Relaxed structures: F-43m InP(110) on Ia-3 Mg3P2(110)

4 cells of InP(110) on 1 of Mg3P2(110), with [1-1-1] along [1-1-1]; the film is strained by +1.7% and +1.7% in the plane and −1.1% along its normal. The learned potential PET-MAD placed the film on the substrate, for up to three pairs of terminations. DFT then relaxed up to 6 Å on each side of the interface, with the rest of the substrate held and the rest of the film rigid, and the same atoms of each slab alone.

The interface (44 In, 60 Mg and 84 P atoms), relaxed in r2SCAN+rVV10:
188
Lattice="10.365 0 0 -3.455 9.7722 0 0 0 56" pbc="T T F"
P 4.991 0.206 6.945
Mg 4.308 2.537 7.086
Mg 0.942 4.81 7.098
P 5.168 7.393 7.102
P 1.788 2.481 7.173
P -1.514 4.699 7.324
Mg 7.427 6.688 7.359
Mg 2.829 7.98 7.385
Mg -0.648 2.337 7.632
Mg 2.648 0.105 7.678
P 1.909 6.114 8.998
Mg 5.914 1.007 9.134
Mg 4.548 5.986 9.101
Mg 5.895 8.783 9.066
P -1.925 8.296 9.231
P 5.062 3.515 9.307
Mg 2.455 3.569 9.441
Mg 7.559 3.778 9.367
Mg -0.598 6.092 9.406
P 8.465 1.343 9.502
Mg -0.837 9.653 11.129
Mg 2.422 7.316 11.184
P 5.008 7.455 11.214
P 5.178 0.009 11.409
Mg -0.607 2.58 11.37
P -1.721 4.902 11.406
Mg 7.49 7.204 11.457
P 1.894 2.333 11.581
Mg 4.51 2.474 11.614
Mg 7.739 0.096 11.668
P -1.564 8.435 13.309
Mg 7.515 3.682 13.37
Mg -0.605 5.996 13.424
Mg 4.51 6.284 13.372
P 8.801 1.452 13.508
P 1.891 6.338 13.508
Mg 0.966 0.983 13.647
Mg 2.4 3.871 13.593
Mg 0.966 8.79 13.646
P 5.019 3.78 13.708
Mg 7.876 -0.001 15.349
P 8.474 5.002 15.425
Mg -2.626 7.52 15.403
Mg 4.284 2.156 15.57
P 1.727 2.443 15.624
P 5.182 7.329 15.624
Mg -0.829 2.73 15.679
Mg 2.626 7.139 15.845
P 1.891 9.657 15.824
Mg 5.944 4.887 15.9
P 8.801 1.106 17.54
Mg 2.489 3.903 17.601
Mg -0.966 5.869 17.603
Mg 1.055 1.015 17.656
P 5.019 3.434 17.74
P -1.891 8.32 17.74
Mg 0.605 8.662 17.824
Mg 6.305 1.204 17.879
P 1.564 6.223 17.94
Mg 5.855 8.374 17.877
Mg 9.31 2.413 19.635
Mg 6.081 4.79 19.58
P 1.564 2.558 19.656
Mg 2.85 7.458 19.801
P 5.182 0 19.856
Mg 4.06 2.314 19.91
P -1.728 4.886 19.856
Mg 0.829 4.982 20.131
P 5.346 7.214 20.056
Mg -2.4 7.36 20.077
Mg 1.066 1.373 21.805
P 5.345 3.551 21.772
Mg 0.598 8.582 21.842
Mg 6.303 1.099 21.904
P 8.801 1.438 21.937
P 1.877 6.347 21.985
Mg 5.85 8.755 22.039
Mg 7.871 3.878 22.071
Mg 4.406 5.872 22.106
P -1.899 8.656 22.167
Mg 0.947 4.869 23.796
P 5.009 0.132 23.912
Mg 4.306 2.629 23.854
P 1.763 2.458 24.034
Mg 7.71 7.05 24.028
P 5.143 7.351 24.078
P -1.56 4.77 24.212
Mg 2.575 7.628 24.163
Mg 9.59 2.183 24.252
Mg -0.978 9.763 24.378
Mg 4.4 5.813 25.89
Mg 7.507 3.572 25.973
P 1.804 5.952 26.058
Mg 5.85 0.885 26.216
P 8.381 1.162 26.2
P -1.916 8.309 26.187
Mg 5.927 8.613 26.245
P 4.995 3.402 26.27
Mg 2.367 3.404 26.351
Mg -0.781 6.051 26.372
P 8.444 4.605 28.243
P 4.963 7.07 28.18
P 1.481 9.488 28.246
P 1.494 2.136 28.303
In 2.369 7.117 28.331
In -1.079 9.503 28.275
In 9.323 2.144 28.351
In 5.856 4.652 28.492
In 5.795 0.896 30.315
In 2.338 3.351 30.344
P 1.48 5.783 30.322
P -1.977 8.242 30.328
In 5.821 8.261 30.326
P 8.372 0.894 30.355
P 4.92 3.328 30.412
In -1.095 5.836 30.351
P 1.469 2.12 32.41
In 9.26 2.134 32.402
In 5.816 4.603 32.43
P 8.388 4.562 32.39
In 2.338 7.03 32.392
P 4.92 7.012 32.378
In -1.11 9.471 32.397
P 1.466 9.453 32.396
In 5.798 0.92 34.452
P 8.374 0.899 34.452
P 4.919 3.343 34.452
In 2.343 3.363 34.452
In -1.112 5.806 34.452
P 1.464 5.785 34.452
P -1.991 8.229 34.452
In 5.798 8.249 34.452
P 1.464 2.121 36.511
In 9.253 2.142 36.511
In 5.798 4.585 36.511
P 8.374 4.564 36.511
In 2.343 7.028 36.511
P 4.919 7.007 36.511
In -1.112 9.471 36.511
P 1.464 9.45 36.511
In 5.798 0.92 38.571
P 8.374 0.899 38.571
P 4.919 3.343 38.571
In 2.343 3.363 38.571
In -1.112 5.806 38.571
P 1.464 5.785 38.571
P -1.991 8.229 38.571
In 5.798 8.249 38.571
P 1.464 2.121 40.63
In 9.253 2.142 40.63
In 5.798 4.585 40.63
P 8.374 4.564 40.63
In 2.343 7.028 40.63
P 4.919 7.007 40.63
In -1.112 9.471 40.63
P 1.464 9.45 40.63
In 5.798 0.92 42.689
P 8.374 0.899 42.689
P 4.919 3.343 42.689
In 2.343 3.363 42.689
In -1.112 5.806 42.689
P 1.464 5.785 42.689
P -1.991 8.229 42.689
In 5.798 8.249 42.689
In 9.265 2.156 44.713
In 5.81 4.599 44.713
In 2.355 7.042 44.713
In -1.1 9.485 44.713
P 1.483 2.144 44.77
P 8.393 4.587 44.77
P 4.938 7.03 44.77
P 1.483 9.473 44.77
P 8.38 0.9 46.792
P 4.925 3.343 46.792
P 1.47 5.786 46.792
P -1.985 8.229 46.792
In 5.812 0.931 46.877
In 2.356 3.374 46.877
In -1.099 5.817 46.877
In 5.811 8.26 46.877
In 2.585 0.037 48.411
In -0.87 2.48 48.411
In 6.04 4.923 48.411
In 2.585 7.366 48.411
P 1.561 2.253 49.055
P 8.471 4.696 49.055
P 5.016 7.139 49.055
P 1.561 9.582 49.055

The strained slab of F-43m InP(110) alone (44 In and 44 P atoms), relaxed in r2SCAN+rVV10:
88
Lattice="10.365 0 0 -3.455 9.7722 0 0 0 34.56" pbc="T T F"
P 1.563 2.261 6.786
P 8.473 4.704 6.785
P 5.018 7.147 6.786
P 1.563 9.59 6.786
In 2.588 0.045 7.439
In -0.867 2.489 7.438
In 6.043 4.931 7.438
In 2.588 7.375 7.438
In 5.803 0.927 8.963
In 2.348 3.37 8.963
In -1.107 5.813 8.963
In 5.803 8.256 8.963
P 8.377 0.902 9.058
P 4.922 3.345 9.058
P 1.467 5.788 9.057
P -1.988 8.231 9.058
P 1.482 2.145 11.082
In 9.264 2.157 11.131
In 5.809 4.6 11.131
P 8.392 4.588 11.082
In 2.354 7.043 11.131
P 4.937 7.031 11.082
In -1.101 9.486 11.131
P 1.483 9.474 11.082
In 5.798 0.92 13.162
P 8.374 0.899 13.162
P 4.919 3.343 13.162
In 2.343 3.363 13.162
In -1.112 5.806 13.162
P 1.464 5.785 13.162
P -1.991 8.229 13.162
In 5.798 8.249 13.162
P 1.464 2.121 15.222
In 9.253 2.142 15.221
In 5.798 4.585 15.221
P 8.374 4.564 15.222
In 2.343 7.028 15.221
P 4.919 7.007 15.222
In -1.112 9.471 15.221
P 1.464 9.45 15.222
In 5.798 0.92 17.281
P 8.374 0.899 17.281
P 4.919 3.343 17.281
In 2.343 3.363 17.281
In -1.112 5.806 17.281
P 1.464 5.785 17.281
P -1.991 8.229 17.281
In 5.798 8.249 17.281
P 1.464 2.121 19.34
In 9.253 2.142 19.34
In 5.798 4.585 19.34
P 8.374 4.564 19.34
In 2.343 7.028 19.34
P 4.919 7.007 19.34
In -1.112 9.471 19.34
P 1.464 9.45 19.34
In 5.798 0.92 21.399
P 8.374 0.899 21.399
P 4.919 3.343 21.399
In 2.343 3.363 21.399
In -1.112 5.806 21.399
P 1.464 5.785 21.399
P -1.991 8.229 21.399
In 5.798 8.249 21.399
In 9.265 2.156 23.423
In 5.81 4.599 23.423
In 2.355 7.042 23.423
In -1.1 9.485 23.423
P 1.483 2.144 23.48
P 8.393 4.587 23.48
P 4.938 7.03 23.48
P 1.483 9.473 23.48
P 8.38 0.9 25.503
P 4.925 3.343 25.503
P 1.47 5.786 25.503
P -1.985 8.229 25.503
In 5.812 0.931 25.587
In 2.356 3.374 25.587
In -1.099 5.817 25.587
In 5.811 8.26 25.587
In 2.585 0.037 27.121
In -0.87 2.48 27.121
In 6.04 4.923 27.121
In 2.585 7.366 27.121
P 1.561 2.253 27.765
P 8.471 4.696 27.765
P 5.016 7.139 27.765
P 1.561 9.582 27.765

The interface (44 In, 60 Mg and 84 P atoms), relaxed in r2SCAN+rVV10:
188
Lattice="10.365 0 0 -3.455 9.7722 0 0 0 56" pbc="T T F"
P 1.97 6.042 6.9
P -1.824 8.316 7.088
Mg 5.913 1.076 7.19
P 4.918 3.377 7.165
P 8.389 1.398 7.321
Mg 4.399 5.837 7.285
Mg 6.279 9.114 7.284
Mg -0.38 6.368 7.432
Mg 2.368 3.721 7.551
Mg 7.32 3.669 7.648
Mg -0.865 9.647 8.926
Mg 2.407 7.288 9.033
P 5.074 7.511 9.041
Mg -0.622 2.533 9.21
Mg 7.602 7.211 9.233
P -1.613 4.895 9.255
P 1.683 9.751 9.301
Mg 7.687 0.139 9.545
P 1.855 2.284 9.507
Mg 4.47 2.453 9.547
Mg 4.535 6.312 11.239
P -1.575 8.423 11.214
Mg 7.545 3.701 11.267
P 8.79 1.45 11.406
Mg -0.594 6.023 11.352
P 1.907 6.345 11.406
Mg 2.387 3.877 11.493
Mg 0.948 0.952 11.56
P 5.031 3.797 11.595
Mg 0.928 8.777 11.551
Mg 7.876 -0.001 13.235
P 8.474 5.002 13.311
Mg -2.626 7.52 13.29
Mg 4.284 2.156 13.456
P 1.727 2.443 13.511
P 5.182 7.329 13.511
Mg -0.829 2.73 13.566
Mg 2.626 7.139 13.732
P 1.891 9.657 13.711
Mg 5.944 4.887 13.787
P 8.801 1.106 15.427
Mg 1.055 1.015 15.543
Mg 2.489 3.903 15.488
Mg -0.966 5.869 15.49
P 5.019 3.434 15.627
P -1.891 8.32 15.627
Mg 0.605 8.662 15.711
Mg 6.305 1.204 15.765
P 1.564 6.223 15.826
Mg 5.855 8.374 15.764
Mg 9.31 2.413 17.521
P 1.564 2.558 17.543
Mg 6.081 4.79 17.467
P 5.182 0 17.742
P -1.728 4.886 17.742
Mg 2.85 7.458 17.688
Mg 4.06 2.314 17.797
P 5.346 7.214 17.942
Mg 0.829 4.982 18.018
Mg -2.4 7.36 17.964
Mg 1.055 1.398 19.721
P 5.346 3.549 19.658
Mg 0.605 8.568 19.72
Mg 6.305 1.11 19.774
P 8.801 1.452 19.858
P 1.891 6.338 19.858
Mg 5.855 8.757 19.942
Mg 7.876 3.904 19.995
Mg 4.421 5.869 19.997
P -1.891 8.666 20.058
Mg 4.263 2.633 21.732
Mg 0.952 4.888 21.679
P 5.009 0.118 21.774
Mg 7.75 7.029 21.921
P 1.711 2.442 21.958
P 5.197 7.331 21.993
Mg 2.645 7.631 22.01
Mg 9.522 2.25 22.191
P -1.563 4.762 22.183
Mg 2.477 0.001 22.257
P 1.913 6.015 23.843
Mg 5.93 1.002 23.943
Mg 4.534 5.904 24.038
Mg 5.977 8.792 23.972
P 4.989 3.426 24.055
P -1.88 8.292 24.105
Mg 2.398 3.525 24.178
Mg 7.469 3.8 24.191
P 8.454 1.322 24.276
Mg -0.572 6.086 24.252
Mg -0.829 9.748 25.84
Mg 2.377 7.297 25.933
Mg -0.57 2.654 26.015
P 5.04 7.443 26.094
P 5.181 0.022 26.234
P 8.62 4.904 26.156
P 1.897 2.329 26.294
Mg 4.442 2.567 26.438
Mg 7.599 7.208 26.362
Mg 7.753 0.119 26.479
P 1.853 6.317 28.233
P -1.608 8.697 28.247
P 8.821 1.493 28.331
P 5.329 3.915 28.348
In 7.868 3.919 28.398
In 4.414 6.303 28.4
In 1.047 1.367 28.517
In 0.992 8.702 28.541
In 1.026 5.13 30.331
In 7.939 0.254 30.408
In 4.497 2.741 30.423
P -1.54 5.154 30.409
In -2.428 7.556 30.406
P 5.37 7.613 30.385
P 5.362 0.315 30.452
P 1.925 2.719 30.462
P 1.902 6.363 32.426
P -1.542 8.823 32.45
In 1.025 1.469 32.489
P 8.816 1.499 32.463
In 7.943 3.923 32.468
P 5.372 3.962 32.486
In 4.48 6.379 32.456
In 1.038 8.789 32.48
P 5.367 0.279 34.523
In 7.944 0.259 34.523
P 1.912 2.722 34.523
In 4.489 2.702 34.523
In 1.034 5.145 34.523
P -1.542 5.165 34.523
In -2.421 7.588 34.523
P 5.368 7.608 34.523
In 1.034 1.48 36.582
P 8.822 1.501 36.582
P 5.367 3.944 36.582
In 7.944 3.923 36.582
P 1.912 6.387 36.582
In 4.489 6.366 36.582
P -1.543 8.83 36.582
In 1.034 8.809 36.582
P 5.367 0.279 38.641
In 7.944 0.259 38.641
P 1.912 2.722 38.641
In 4.489 2.702 38.641
In 1.034 5.145 38.641
P -1.542 5.165 38.641
In -2.421 7.588 38.641
P 5.368 7.608 38.641
In 1.034 1.48 40.701
P 8.822 1.501 40.701
P 5.367 3.944 40.701
In 7.944 3.923 40.701
P 1.912 6.387 40.701
In 4.489 6.366 40.701
P -1.543 8.83 40.701
In 1.034 8.809 40.701
P 5.367 0.279 42.76
In 7.944 0.259 42.76
P 1.912 2.722 42.76
In 4.489 2.702 42.76
In 1.034 5.145 42.76
P -1.542 5.165 42.76
In -2.421 7.588 42.76
P 5.368 7.608 42.76
In 1.024 1.464 44.784
P 8.807 1.475 44.841
P 5.352 3.918 44.841
In 7.934 3.907 44.784
P 1.897 6.362 44.841
In 4.479 6.35 44.784
P -1.558 8.805 44.841
In 1.024 8.793 44.784
In 7.938 0.242 46.947
P 5.369 0.274 46.863
P 1.914 2.717 46.863
In 4.483 2.685 46.947
In 1.028 5.128 46.947
P -1.541 5.16 46.863
In -2.427 7.571 46.947
P 5.369 7.603 46.863
In 0.796 1.139 48.482
In 7.706 3.582 48.482
In 4.251 6.026 48.482
In 0.796 8.469 48.482
P 8.731 1.366 49.126
P 5.276 3.809 49.126
P 1.821 6.252 49.126
P -1.634 8.695 49.126
